Relaxed surfaces of Ni2O3 (R-3c)

Miller indices refer to the conventional cell with roughly a = 5.0 Å, c = 13.4 Å. A slab's termination, or an adsorbate's site, needn't be the most stable one. Unless it was free, the lattice is the bulk crystal's, which may come from another functional.

A (0001) slab (8 Ni and 12 O atoms, net moment 8 μB), relaxed in r2SCAN:
20
Lattice="4.8423 0 0 -2.4212 4.1936 0 0 0 22.3707" pbc="T T F"
Ni 0 0 7.489
O 3.072 0.029 7.914
O 0.911 1.519 7.914
O 3.281 2.645 7.914
Ni 0 2.796 8.893
Ni 2.421 1.398 9.013
O -0.809 1.536 10.013
O 1.495 2.725 10.013
O -0.686 4.126 10.013
Ni 0 0 10.884
Ni 0 2.796 11.486
O 3.347 0.071 12.358
O 0.809 1.259 12.358
O 3.107 2.863 12.358
Ni 2.421 1.398 13.358
Ni 0 0 13.477
O 1.561 0.15 14.457
O 3.932 1.277 14.457
O 1.771 2.766 14.457
Ni 0 2.796 14.882

A (0001) slab with CO2H added as an adsorbate (1 C, 1 H, 24 Ni and 38 O atoms, net moment 21 μB), relaxed in r2SCAN with the first 30 atoms held:
64
Lattice="0 8.3871 0 -7.2635 4.1936 0 0 0 22.3707" pbc="T T F"
Ni 0 0 6.239
Ni -2.421 4.194 6.239
Ni -4.842 8.387 6.239
O -1.561 2.645 6.664
O -4.192 4.223 6.664
O -6.353 5.712 6.664
O -1.51 5.712 6.664
O -3.982 6.839 6.664
O -6.613 8.416 6.664
O -1.771 8.416 6.664
O -3.932 9.906 6.664
O -6.404 11.033 6.664
Ni -4.842 2.796 7.643
Ni 0 2.796 7.643
Ni -2.421 6.989 7.643
Ni -2.421 1.398 7.763
Ni -4.842 5.591 7.763
Ni 0 5.591 7.763
O -0.809 1.536 8.763
O -3.347 2.725 8.763
O -5.528 4.126 8.763
O -0.686 4.126 8.763
O -3.23 5.73 8.763
O -5.768 6.918 8.763
O -0.926 6.918 8.763
O -3.107 8.32 8.763
O -5.651 9.924 8.763
Ni 0 0 9.634
Ni -2.421 4.194 9.634
Ni -4.842 8.387 9.634
Ni -0.001 2.808 10.211
Ni -2.455 6.986 10.228
Ni -4.82 2.782 10.254
O -1.717 2.95 11.067
O -3.911 4.274 11.107
O -6.492 5.421 11.093
O -1.636 5.498 11.095
O -4.224 7.067 11.114
O -1.489 8.393 11.104
O -6.376 8.489 11.072
O -6.56 11.244 11.077
O -4.065 9.61 11.154
Ni -4.896 5.616 12.076
Ni -0.003 5.634 12.096
Ni -2.393 9.721 12.107
Ni -2.421 4.271 12.237
Ni -0.004 8.324 12.22
Ni -4.973 8.361 12.254
O -5.578 4.216 13.236
O -0.869 4.499 13.244
O -3.378 5.567 13.188
O -5.883 6.942 13.166
O -0.671 6.952 13.204
O -5.774 9.653 13.22
O -0.9 1.075 13.293
O -2.742 2.77 13.333
Ni -0.525 2.78 13.314
O -3.541 8.518 13.448
Ni -2.428 7.07 13.675
Ni -4.264 10.288 14.095
H -5.684 6.18 14.441
C -5.378 4.316 14.544
O -5.56 5.442 15.149
O -4.995 3.315 15.176

A (0001) slab (24 Ni and 36 O atoms, net moment 22 μB), relaxed in r2SCAN with the first 30 atoms held:
60
Lattice="0 8.3871 0 -7.2635 4.1936 0 0 0 22.3707" pbc="T T F"
Ni 0 0 6.239
Ni -2.421 4.194 6.239
Ni -4.842 8.387 6.239
O -1.561 2.645 6.664
O -4.192 4.223 6.664
O -6.353 5.712 6.664
O -1.51 5.712 6.664
O -3.982 6.839 6.664
O -6.613 8.416 6.664
O -1.771 8.416 6.664
O -3.932 9.906 6.664
O -6.404 11.033 6.664
Ni -4.842 2.796 7.643
Ni 0 2.796 7.643
Ni -2.421 6.989 7.643
Ni -2.421 1.398 7.763
Ni -4.842 5.591 7.763
Ni 0 5.591 7.763
O -0.809 1.536 8.763
O -3.347 2.725 8.763
O -5.528 4.126 8.763
O -0.686 4.126 8.763
O -3.23 5.73 8.763
O -5.768 6.918 8.763
O -0.926 6.918 8.763
O -3.107 8.32 8.763
O -5.651 9.924 8.763
Ni 0 0 9.634
Ni -2.421 4.194 9.634
Ni -4.842 8.387 9.634
Ni -4.819 2.787 10.243
Ni -7.26 6.987 10.218
Ni -2.444 6.987 10.239
O -3.906 4.258 11.12
O -6.473 5.436 11.096
O -1.624 5.461 11.107
O -4.194 7.048 11.117
O -1.505 8.435 11.117
O -6.352 8.475 11.084
O -4.029 9.629 11.119
O -6.565 11.25 11.063
O -1.689 2.85 11.17
Ni -4.885 5.588 12.109
Ni -2.415 9.745 12.14
Ni -7.258 9.817 12.085
Ni -2.413 4.217 12.249
Ni -4.891 8.374 12.229
Ni -7.253 12.537 12.216
O -5.691 4.306 13.189
O -3.362 5.488 13.214
O -5.693 6.953 13.164
O -0.646 6.952 13.192
O -3.321 8.508 13.222
O -5.748 9.695 13.182
O -0.874 1.129 13.28
O -3.012 2.762 13.252
Ni -0.268 2.788 13.303
O -0.82 4.47 13.252
Ni -4.799 2.787 13.642
Ni -2.415 6.985 13.643

A (0001) slab with CO2H added as an adsorbate (1 C, 1 H, 24 Ni and 38 O atoms, net moment 23.2 μB), relaxed in r2SCAN with the first 30 atoms held:
64
Lattice="0 8.3871 0 -7.2635 4.1936 0 0 0 22.3707" pbc="T T F"
Ni 0 0 6.239
Ni -2.421 4.194 6.239
Ni -4.842 8.387 6.239
O -1.561 2.645 6.664
O -4.192 4.223 6.664
O -6.353 5.712 6.664
O -1.51 5.712 6.664
O -3.982 6.839 6.664
O -6.613 8.416 6.664
O -1.771 8.416 6.664
O -3.932 9.906 6.664
O -6.404 11.033 6.664
Ni -4.842 2.796 7.643
Ni 0 2.796 7.643
Ni -2.421 6.989 7.643
Ni -2.421 1.398 7.763
Ni -4.842 5.591 7.763
Ni 0 5.591 7.763
O -0.809 1.536 8.763
O -3.347 2.725 8.763
O -5.528 4.126 8.763
O -0.686 4.126 8.763
O -3.23 5.73 8.763
O -5.768 6.918 8.763
O -0.926 6.918 8.763
O -3.107 8.32 8.763
O -5.651 9.924 8.763
Ni 0 0 9.634
Ni -2.421 4.194 9.634
Ni -4.842 8.387 9.634
Ni -7.257 7.005 10.232
Ni -2.425 6.981 10.234
Ni -4.847 11.178 10.235
O -1.725 2.857 11.08
O -3.915 4.256 11.067
O -6.483 5.451 11.079
O -1.598 5.453 11.092
O -4.169 7.078 11.081
O -1.505 8.44 11.086
O -6.325 8.485 11.119
O -4.025 9.647 11.092
O -6.583 11.255 11.099
Ni -4.859 5.596 12.057
Ni -7.251 9.813 12.127
Ni -2.419 9.766 12.088
Ni -2.415 4.189 12.195
Ni -4.824 8.416 12.237
Ni -0.022 8.375 12.218
O -3.356 5.465 13.082
O -0.914 1.277 13.186
O -3.043 2.746 13.166
O -0.852 4.348 13.194
O -5.731 4.362 13.169
O -5.492 6.971 13.185
O -0.697 6.968 13.215
O -3.242 8.498 13.195
O -5.69 9.767 13.208
Ni 0.001 2.793 13.614
Ni -4.762 2.921 13.832
Ni -2.479 6.905 13.838
O -4.079 4 15.362
O -2.82 5.926 15.545
C -3.469 4.923 15.952
H -3.503 4.843 17.055
